Relaxed structures: Pm-3m MgPd(111) on P-3m1 HfTe2(0001)

7 cells of MgPd(111) on 9 of HfTe2(0001), with [12-3] along [11-20]; the film is strained by +1.1% and +1.1% in the plane and −0.5% along its normal. The learned potential PET-MAD placed the film on the substrate, for up to three pairs of terminations. DFT then relaxed up to 6 Å on each side of the interface, with the rest of the substrate held and the rest of the film rigid, and the same atoms of each slab alone.

The interface (18 Hf, 49 Mg, 49 Pd and 36 Te atoms), relaxed in r2SCAN+rVV10:
152
Lattice="11.8922 0 0 -5.9461 10.2989 0 0 0 38.4" pbc="T T F"
Te 1.979 1.141 7.231
Te 5.943 1.141 7.231
Te 9.907 1.141 7.231
Te -0.003 4.574 7.231
Te 3.961 4.574 7.231
Te 7.925 4.574 7.231
Te -1.985 8.008 7.231
Te 1.979 8.008 7.231
Te 5.943 8.008 7.231
Hf 1.978 3.424 8.986
Hf 5.942 3.424 8.986
Hf 9.906 3.424 8.986
Hf -0.004 6.857 8.986
Hf 3.96 6.857 8.986
Hf 7.924 6.857 8.986
Hf -1.986 10.29 8.986
Hf 1.978 10.29 8.986
Hf 5.942 10.29 8.986
Te -0.004 2.288 10.733
Te 3.96 2.288 10.733
Te 7.925 2.288 10.733
Te -1.986 5.721 10.733
Te 1.978 5.721 10.733
Te 5.942 5.721 10.733
Te -3.968 9.154 10.733
Te -0.004 9.154 10.733
Te 3.96 9.154 10.733
Te 1.943 1.157 13.971
Te 5.887 1.194 13.994
Te 9.919 1.239 13.992
Te -0.031 4.648 13.99
Te 3.987 4.614 13.989
Te 1.991 8.007 13.998
Te 7.897 4.687 14.065
Te -2.056 8.001 14.057
Te 5.984 8.029 14.066
Hf 7.92 0.041 15.62
Hf 1.972 3.467 15.636
Hf 3.89 0.019 15.723
Hf 11.857 0.029 15.732
Hf -1.999 3.54 15.75
Hf -0.033 6.939 15.735
Hf 5.96 3.468 15.751
Hf 3.994 6.862 15.753
Hf 7.893 6.909 15.91
Te 7.949 2.288 17.442
Te 3.898 9.185 17.433
Te -0.009 9.258 17.418
Te 3.894 2.313 17.47
Te -0.006 2.39 17.472
Te 1.981 5.718 17.47
Te -4.032 9.293 17.641
Te 5.88 5.693 17.667
Te -1.93 5.786 17.652
Pd 7.853 6.95 19.361
Pd 2.774 0.937 19.636
Pd -0.746 4.079 19.628
Pd 3.734 5.614 19.625
Pd 6.894 2.575 19.797
Pd 0.254 8.385 19.829
Pd 4.425 10.033 19.819
Mg 7.805 0.132 20.321
Mg 5.336 7.585 20.34
Mg 0.228 1.651 20.368
Mg 4.346 3.065 20.363
Mg 8.63 4.508 20.354
Mg 1.11 5.94 20.351
Mg -2.295 8.86 20.355
Pd 5.291 0.613 21.337
Pd 9.528 2.067 21.34
Pd 1.883 3.555 21.346
Pd 6.101 5.039 21.267
Pd -1.474 6.444 21.279
Pd 2.745 7.985 21.329
Pd -4.862 9.478 21.284
Mg 7.853 6.989 22.119
Mg 2.764 1.109 22.231
Mg -0.663 4.028 22.223
Mg 3.59 5.548 22.218
Mg 6.982 2.583 22.301
Mg 0.203 8.458 22.319
Mg 4.459 9.94 22.314
Pd 7.844 0.133 23.118
Pd 0.223 1.602 23.121
Pd 4.43 3.103 23.114
Pd 8.681 4.554 23.095
Pd 1.036 5.999 23.113
Pd 5.32 7.494 23.09
Pd -2.353 8.944 23.1
Mg 5.286 0.624 24.013
Mg 9.545 2.096 24.013
Mg 1.894 3.566 24.02
Mg 6.144 5.049 23.99
Mg -1.515 6.496 23.993
Mg 2.749 7.966 24.009
Mg -4.886 9.439 23.997
Pd 2.746 1.112 24.916
Pd 6.994 2.583 24.916
Pd -0.651 4.054 24.916
Pd 3.596 5.525 24.916
Pd 7.843 6.997 24.916
Pd 0.198 8.468 24.916
Pd 4.445 9.939 24.916
Mg 7.843 0.131 25.819
Mg 0.198 1.602 25.819
Mg 4.445 3.073 25.819
Mg 8.693 4.545 25.819
Mg 1.048 6.016 25.819
Mg 5.295 7.487 25.819
Mg -2.35 8.958 25.819
Pd 5.295 0.622 26.709
Pd 9.543 2.093 26.709
Pd 1.898 3.564 26.709
Pd 6.145 5.036 26.709
Pd -1.5 6.507 26.709
Pd 2.747 7.978 26.709
Pd -4.898 9.45 26.709
Mg 2.747 1.113 27.574
Mg 6.995 2.584 27.574
Mg -0.65 4.055 27.574
Mg 3.597 5.527 27.574
Mg 7.844 6.998 27.574
Mg 0.199 8.469 27.574
Mg 4.446 9.94 27.574
Pd 7.845 0.134 28.499
Pd 0.2 1.605 28.499
Pd 4.447 3.076 28.499
Pd 8.694 4.547 28.499
Pd 1.049 6.019 28.499
Pd 5.296 7.49 28.499
Pd -2.349 8.961 28.499
Mg 5.298 0.626 29.448
Mg 9.545 2.098 29.448
Mg 1.901 3.569 29.448
Mg 6.148 5.04 29.448
Mg -1.497 6.511 29.448
Mg 2.75 7.983 29.448
Mg -4.895 9.454 29.448
Pd 2.749 1.117 30.176
Pd 6.996 2.589 30.176
Pd -0.649 4.06 30.176
Pd 3.599 5.531 30.176
Pd 7.846 7.002 30.176
Pd 0.201 8.474 30.176
Pd 4.448 9.945 30.176
Mg 7.847 0.138 31.193
Mg 0.202 1.609 31.193
Mg 4.449 3.08 31.193
Mg 8.696 4.552 31.193
Mg 1.051 6.023 31.193
Mg 5.298 7.494 31.193
Mg -2.347 8.966 31.193

The strained slab of Pm-3m MgPd(111) alone (49 Mg and 49 Pd atoms), relaxed in r2SCAN+rVV10:
98
Lattice="11.8922 0 0 -5.9461 10.2989 0 0 0 25.6" pbc="T T F"
Pd 2.744 1.115 7.096
Pd 6.99 2.585 7.097
Pd -0.654 4.056 7.097
Pd 3.592 5.528 7.097
Pd 7.841 6.999 7.097
Pd 0.196 8.471 7.096
Pd 4.444 9.94 7.097
Mg 7.839 0.134 7.655
Mg 0.193 1.605 7.656
Mg 4.44 3.077 7.656
Mg 8.687 4.547 7.656
Mg 1.042 6.019 7.656
Mg 5.29 7.489 7.656
Mg -2.356 8.962 7.655
Pd 5.29 0.623 8.584
Pd 9.537 2.094 8.584
Pd 1.891 3.565 8.584
Pd 6.139 5.036 8.585
Pd -1.506 6.508 8.584
Pd 2.741 7.979 8.584
Pd -4.904 9.45 8.584
Mg 2.745 1.117 9.569
Mg 6.992 2.588 9.57
Mg -0.653 4.06 9.57
Mg 3.594 5.531 9.569
Mg 7.842 7.003 9.57
Mg 0.196 8.474 9.569
Mg 4.444 9.945 9.57
Pd 7.839 0.139 10.448
Pd 0.194 1.61 10.448
Pd 4.441 3.082 10.448
Pd 8.688 4.553 10.448
Pd 1.043 6.024 10.448
Pd 5.291 7.495 10.448
Pd -2.354 8.967 10.448
Mg 5.29 0.626 11.304
Mg 9.537 2.097 11.305
Mg 1.892 3.569 11.305
Mg 6.14 5.04 11.305
Mg -1.505 6.511 11.305
Mg 2.742 7.982 11.305
Mg -4.903 9.454 11.305
Pd 2.744 1.117 12.228
Pd 6.991 2.589 12.228
Pd -0.654 4.06 12.228
Pd 3.593 5.531 12.228
Pd 7.84 7.003 12.228
Pd 0.195 8.474 12.228
Pd 4.442 9.945 12.228
Mg 7.84 0.137 13.131
Mg 0.195 1.608 13.131
Mg 4.442 3.079 13.131
Mg 8.69 4.551 13.131
Mg 1.045 6.022 13.131
Mg 5.292 7.493 13.131
Mg -2.353 8.964 13.131
Pd 5.293 0.628 14.021
Pd 9.54 2.099 14.021
Pd 1.895 3.57 14.021
Pd 6.142 5.042 14.021
Pd -1.503 6.513 14.021
Pd 2.744 7.984 14.021
Pd -4.901 9.455 14.021
Mg 2.745 1.119 14.886
Mg 6.992 2.59 14.886
Mg -0.653 4.061 14.886
Mg 3.594 5.532 14.886
Mg 7.841 7.004 14.886
Mg 0.196 8.475 14.886
Mg 4.444 9.946 14.886
Pd 7.842 0.139 15.811
Pd 0.197 1.611 15.811
Pd 4.444 3.082 15.811
Pd 8.691 4.553 15.811
Pd 1.046 6.024 15.811
Pd 5.293 7.496 15.811
Pd -2.352 8.967 15.811
Mg 5.295 0.632 16.76
Mg 9.543 2.103 16.76
Mg 1.898 3.575 16.76
Mg 6.145 5.046 16.76
Mg -1.5 6.517 16.76
Mg 2.747 7.988 16.76
Mg -4.898 9.46 16.76
Pd 2.746 1.123 17.488
Pd 6.993 2.595 17.488
Pd -0.651 4.066 17.488
Pd 3.596 5.537 17.488
Pd 7.843 7.008 17.488
Pd 0.198 8.48 17.488
Pd 4.445 9.951 17.488
Mg 7.844 0.144 18.505
Mg 0.199 1.615 18.505
Mg 4.446 3.086 18.505
Mg 8.693 4.558 18.505
Mg 1.048 6.029 18.505
Mg 5.296 7.5 18.505
Mg -2.349 8.972 18.505

The interface (18 Hf, 49 Mg, 49 Pd and 36 Te atoms), relaxed in r2SCAN+rVV10:
152
Lattice="11.8922 0 0 -5.9461 10.2989 0 0 0 38.4" pbc="T T F"
Te 1.979 1.141 7.225
Te 5.943 1.141 7.225
Te 9.907 1.141 7.225
Te -0.003 4.574 7.225
Te 3.961 4.574 7.225
Te 7.925 4.574 7.225
Te -1.985 8.008 7.225
Te 1.979 8.008 7.225
Te 5.943 8.008 7.225
Hf 1.978 3.424 8.979
Hf 5.942 3.424 8.979
Hf 9.906 3.424 8.979
Hf -0.004 6.857 8.979
Hf 3.96 6.857 8.979
Hf 7.924 6.857 8.979
Hf -1.986 10.29 8.979
Hf 1.978 10.29 8.979
Hf 5.942 10.29 8.979
Te -0.004 2.288 10.727
Te 3.96 2.288 10.727
Te 7.925 2.288 10.727
Te -1.986 5.721 10.727
Te 1.978 5.721 10.727
Te 5.942 5.721 10.727
Te -3.968 9.154 10.727
Te -0.004 9.154 10.727
Te 3.96 9.154 10.727
Te 7.934 4.51 13.941
Te -1.931 8.023 13.926
Te 2.002 1.123 14.017
Te 6.009 1.146 13.991
Te 9.888 1.091 13.979
Te 0.005 4.503 13.991
Te 3.944 4.587 14.016
Te 1.966 8.035 13.982
Te 5.877 8.025 13.952
Hf 7.921 6.862 15.536
Hf 4.065 0.001 15.683
Hf 11.857 0 15.708
Hf 9.893 3.332 15.701
Hf 1.997 3.401 15.731
Hf 5.945 3.423 15.701
Hf 0.024 6.812 15.658
Hf 3.897 6.91 15.725
Hf 2.007 10.275 15.793
Te -2.058 5.684 17.316
Te -3.897 9.124 17.33
Te 5.957 5.806 17.375
Te 3.997 2.258 17.542
Te 1.964 5.68 17.53
Te 0.038 9.026 17.529
Te -0.016 2.275 17.557
Te 7.846 2.29 17.591
Te 4.012 9.191 17.64
Mg 9.755 1.697 19.73
Mg 2.028 3.172 19.708
Mg 5.277 0.348 19.766
Mg 2.79 7.453 19.751
Mg 6.202 4.593 19.85
Mg -1.363 6.107 19.913
Mg -4.814 9.018 19.899
Pd 7.136 2.178 20.717
Pd 4.485 9.493 20.676
Pd -0.512 3.615 20.841
Pd 0.28 8.112 20.772
Pd 2.824 0.731 20.88
Pd 3.665 5.097 20.88
Pd 7.932 6.575 20.904
Mg 1.986 10.032 21.546
Mg 0.288 1.157 21.584
Mg 4.559 2.674 21.594
Mg 8.817 4.127 21.579
Mg 1.127 5.618 21.591
Mg 5.369 7.064 21.581
Mg -2.263 8.568 21.588
Pd 5.395 0.228 22.434
Pd 9.647 1.669 22.411
Pd 1.992 3.151 22.435
Pd 2.828 7.572 22.429
Pd 6.259 4.617 22.475
Pd -1.403 6.11 22.501
Pd -4.817 9.022 22.495
Mg 2.84 0.709 23.44
Mg 7.101 2.17 23.378
Mg -0.545 3.639 23.424
Mg 3.69 5.113 23.442
Mg 0.297 8.073 23.397
Mg 4.531 9.524 23.366
Mg 7.939 6.585 23.452
Pd 0.286 1.187 24.294
Pd 4.553 2.663 24.299
Pd 8.8 4.128 24.291
Pd 1.145 5.62 24.299
Pd 5.387 7.078 24.296
Pd -2.248 8.56 24.298
Pd 1.999 10.024 24.277
Mg 5.399 0.22 25.189
Mg 9.647 1.692 25.189
Mg 2.002 3.163 25.189
Mg 6.249 4.634 25.189
Mg -1.396 6.106 25.189
Mg 2.851 7.577 25.189
Mg -4.794 9.048 25.189
Pd 2.851 0.711 26.091
Pd 7.098 2.182 26.091
Pd -0.547 3.653 26.091
Pd 3.701 5.125 26.091
Pd 7.948 6.596 26.091
Pd 0.303 8.067 26.091
Pd 4.55 9.539 26.091
Mg 0.303 1.202 27.003
Mg 4.55 2.673 27.003
Mg 8.797 4.144 27.003
Mg 1.152 5.615 27.003
Mg 5.399 7.087 27.003
Mg -2.246 8.558 27.003
Mg 2.001 10.029 27.003
Pd 5.399 0.223 27.858
Pd 9.646 1.694 27.858
Pd 2.001 3.165 27.858
Pd 6.248 4.636 27.858
Pd -1.397 6.108 27.858
Pd 2.851 7.579 27.858
Pd -4.794 9.05 27.858
Mg 2.851 0.713 28.733
Mg 7.098 2.184 28.733
Mg -0.547 3.656 28.733
Mg 3.701 5.127 28.733
Mg 7.948 6.598 28.733
Mg 0.303 8.069 28.733
Mg 4.55 9.541 28.733
Pd 0.305 1.207 29.731
Pd 4.552 2.678 29.731
Pd 8.8 4.149 29.731
Pd 1.155 5.62 29.731
Pd 5.402 7.092 29.731
Pd -2.243 8.563 29.731
Pd 2.004 10.034 29.731
Mg 5.402 0.227 30.608
Mg 9.649 1.698 30.608
Mg 2.004 3.169 30.608
Mg 6.252 4.641 30.608
Mg -1.394 6.112 30.608
Mg 2.854 7.583 30.608
Mg -4.791 9.054 30.608
Pd 2.852 0.718 31.219
Pd 7.099 2.19 31.219
Pd -0.546 3.661 31.219
Pd 3.702 5.132 31.219
Pd 7.949 6.603 31.219
Pd 0.304 8.075 31.219
Pd 4.551 9.546 31.219

The strained slab of Pm-3m MgPd(111) alone (49 Mg and 49 Pd atoms), relaxed in r2SCAN+rVV10:
98
Lattice="11.8922 0 0 -5.9461 10.2989 0 0 0 25.6" pbc="T T F"
Mg 5.387 0.202 7.125
Mg 9.634 1.674 7.125
Mg 1.989 3.144 7.125
Mg 6.236 4.615 7.125
Mg -1.409 6.087 7.125
Mg 2.839 7.557 7.124
Mg -4.807 9.03 7.125
Pd 2.837 0.693 8.088
Pd 7.085 2.164 8.088
Pd -0.56 3.636 8.088
Pd 3.687 5.106 8.088
Pd 7.934 6.578 8.088
Pd 0.289 8.049 8.088
Pd 4.536 9.521 8.089
Mg 0.291 1.184 8.826
Mg 4.538 2.654 8.826
Mg 8.785 4.126 8.826
Mg 1.141 5.597 8.826
Mg 5.388 7.069 8.826
Mg -2.257 8.54 8.826
Mg 1.99 10.011 8.825
Pd 5.391 0.201 9.788
Pd 9.638 1.673 9.788
Pd 1.994 3.144 9.788
Pd 6.24 4.615 9.788
Pd -1.404 6.087 9.788
Pd 2.843 7.558 9.788
Pd -4.802 9.03 9.788
Mg 2.841 0.692 10.7
Mg 7.088 2.163 10.7
Mg -0.557 3.635 10.7
Mg 3.69 5.106 10.7
Mg 7.937 6.577 10.7
Mg 0.292 8.049 10.7
Mg 4.54 9.52 10.7
Pd 0.293 1.184 11.565
Pd 4.54 2.655 11.565
Pd 8.787 4.126 11.565
Pd 1.142 5.598 11.565
Pd 5.389 7.069 11.565
Pd -2.256 8.54 11.565
Pd 1.992 10.011 11.565
Mg 5.39 0.203 12.473
Mg 9.637 1.675 12.473
Mg 1.993 3.146 12.473
Mg 6.24 4.617 12.473
Mg -1.405 6.089 12.473
Mg 2.842 7.56 12.473
Mg -4.803 9.031 12.473
Pd 2.842 0.694 13.376
Pd 7.089 2.165 13.376
Pd -0.556 3.636 13.376
Pd 3.691 5.108 13.376
Pd 7.939 6.579 13.376
Pd 0.294 8.05 13.376
Pd 4.541 9.522 13.376
Mg 0.294 1.185 14.287
Mg 4.541 2.656 14.287
Mg 8.788 4.127 14.287
Mg 1.143 5.599 14.287
Mg 5.39 7.07 14.287
Mg -2.255 8.541 14.287
Mg 1.992 10.012 14.287
Pd 5.39 0.206 15.142
Pd 9.637 1.677 15.142
Pd 1.992 3.148 15.142
Pd 6.239 4.62 15.142
Pd -1.406 6.091 15.142
Pd 2.842 7.562 15.142
Pd -4.804 9.033 15.142
Mg 2.842 0.696 16.017
Mg 7.089 2.167 16.017
Mg -0.556 3.639 16.017
Mg 3.692 5.11 16.017
Mg 7.939 6.581 16.017
Mg 0.294 8.053 16.017
Mg 4.541 9.524 16.017
Pd 0.296 1.19 17.015
Pd 4.543 2.661 17.015
Pd 8.79 4.132 17.015
Pd 1.145 5.604 17.015
Pd 5.393 7.075 17.015
Pd -2.252 8.546 17.015
Pd 1.995 10.018 17.015
Mg 5.393 0.21 17.892
Mg 9.64 1.681 17.892
Mg 1.995 3.152 17.892
Mg 6.242 4.624 17.892
Mg -1.403 6.095 17.892
Mg 2.845 7.566 17.892
Mg -4.8 9.037 17.892
Pd 2.843 0.701 18.503
Pd 7.09 2.173 18.503
Pd -0.555 3.644 18.503
Pd 3.692 5.115 18.503
Pd 7.94 6.587 18.503
Pd 0.295 8.058 18.503
Pd 4.542 9.529 18.503
